Relaxed crystal structures

Cu2IBr (P4/nmm), relaxed in HSE06+D3:
{"group": "P4/nmm", "origin": 1, "cell": {"a": 4.008, "c": 11.33}, "sites": [["Cu", "4f", 0, 0, 0.2313], ["Br", "2c", 0, 0.5, 0.0994], ["I", "2c", 0, 0.5, 0.6196]]}

TlCuI2 (I4/mcm), relaxed in HSE06+D3:
{"group": "I4/mcm", "cell": {"a": 8.16, "c": 7.066}, "sites": [["Tl", "4a", 0, 0, 0.25], ["Cu", "4b", 0, 0.5, 0.25], ["I", "8h", 0.1698, 0.6698, 0]]}

TlCuI2 (I-4m2), relaxed in HSE06+D3:
{"group": "I-4m2", "cell": {"a": 4.181, "c": 14.152}, "sites": [["Tl", "2a", 0, 0, 0], ["Cu", "2c", 0, 0.5, 0.25], ["I", "4e", 0, 0, 0.359]]}

Cu4TeI2 (P-3m1), relaxed in HSE06+D3:
{"group": "P-3m1", "cell": {"a": 4.157, "c": 10.415}, "sites": [["Te", "1a", 0, 0, 0], ["Cu", "2d", "1/3", "2/3", 0.1002], ["Cu", "2c", 0, 0, 0.2472], ["I", "2d", "1/3", "2/3", 0.3522]]}

Cu4TeI2 (R3m), no spin, relaxed in HSE06+D3:
{"group": "R3m", "cell": {"a": 4.107, "c": 31.997}, "sites": [["Cu", "3a", 0, 0, 0], ["Cu", "3a", 0, 0, 0.0759], ["Cu", "3a", 0, 0, 0.2909], ["Cu", "3a", 0, 0, 0.4519], ["Te", "3a", 0, 0, 0.3713], ["I", "3a", 0, 0, 0.1558], ["I", "3a", 0, 0, 0.92]]}

AgCuI2 (P-3m1), relaxed in HSE06+D3:
{"group": "P-3m1", "cell": {"a": 4.255, "c": 14.314}, "sites": [["I", "2d", "1/3", "2/3", 0.1104], ["Cu", "2d", "1/3", "2/3", 0.806], ["Ag", "2d", "1/3", "2/3", 0.3007], ["I", "2d", "1/3", "2/3", 0.6097]]}

CuI (Pnma), relaxed in HSE06+D3:
{"group": "Pnma", "cell": {"a": 8.274, "b": 4.182, "c": 5.905}, "sites": [["Cu", "4c", 0.897, 0.25, -0.0312], ["I", "4c", 0.1242, 0.25, 0.2846]]}

CuI (R-3m), relaxed in HSE06+D3:
{"group": "R-3m", "cell": {"a": 4.11, "c": 20.63}, "sites": [["Cu", "6c", 0, 0, 0.3688], ["I", "6c", 0, 0, 0.2425]]}
